Relaxed surfaces of CoPt (P4/mmm)

Miller indices refer to the conventional cell with roughly a = 2.7 Å, c = 3.7 Å. A slab's termination, or an adsorbate's site, needn't be the most stable one. Unless it was free, the lattice is the bulk crystal's, which may come from another functional.

A (101) slab with CO added as an adsorbate (CCo16OPt16, net moment 36.2 μB), relaxed in RPBE with the first 16 atoms held:
34
Lattice="5.4232 4.6397 0 -5.4232 4.6397 0 0 0 20.8209" pbc="T T F"
Pt -4.067 5.38 5.855
Pt -1.356 5.38 5.855
Pt 1.356 5.38 5.855
Pt 4.067 5.38 5.855
Co -2.712 2.994 5.958
Co 0 2.994 5.958
Co 2.712 2.994 5.958
Co 0 7.634 5.958
Co 0 1.483 7.993
Co -2.712 6.122 7.993
Co 0 6.122 7.993
Co 2.712 6.122 7.993
Pt -4.067 3.804 8.095
Pt -1.356 3.804 8.095
Pt 1.356 3.804 8.095
Pt 4.067 3.804 8.095
Pt -1.348 2.221 10.24
Pt 1.348 2.22 10.239
Pt -1.363 6.844 10.23
Pt 1.363 6.844 10.229
Co -2.714 4.533 10.319
Co 0.001 4.547 10.287
Co 2.715 4.533 10.319
Co 0 9.184 10.304
Co -2.73 3.011 12.356
Co 2.731 3.012 12.356
Pt -1.351 5.281 12.445
Pt 1.352 5.282 12.445
Co 0 7.657 12.35
Co 0.003 2.981 12.51
Pt -4.067 5.253 12.453
Pt 4.067 5.253 12.453
C 0.013 3.038 14.255
O 0.021 3.057 15.417

A (101) slab with CO added as an adsorbate (CCo16OPt16, net moment 37 μB), relaxed in RPBE with the first 16 atoms held:
34
Lattice="5.4232 4.6397 0 -5.4232 4.6397 0 0 0 20.8209" pbc="T T F"
Pt -4.067 5.38 5.855
Pt -1.356 5.38 5.855
Pt 1.356 5.38 5.855
Pt 4.067 5.38 5.855
Co -2.712 2.994 5.958
Co 0 2.994 5.958
Co 2.712 2.994 5.958
Co 0 7.634 5.958
Co 0 1.483 7.993
Co -2.712 6.122 7.993
Co 0 6.122 7.993
Co 2.712 6.122 7.993
Pt -4.067 3.804 8.095
Pt -1.356 3.804 8.095
Pt 1.356 3.804 8.095
Pt 4.067 3.804 8.095
Pt -1.357 2.21 10.226
Pt 1.359 2.183 10.235
Pt -1.359 6.823 10.235
Pt 1.357 6.849 10.226
Co -2.712 4.52 10.33
Co 0.004 4.518 10.316
Co 2.712 4.522 10.314
Co -0.004 9.158 10.316
Co 2.712 3.046 12.346
Co -2.712 2.987 12.421
Co 0.04 3.002 12.353
Co -0.04 7.642 12.353
Pt -4.084 5.281 12.537
Pt -1.339 5.281 12.537
Pt 1.36 5.276 12.451
Pt 4.063 5.276 12.451
C -2.712 4.344 13.877
O -2.712 4.289 15.069
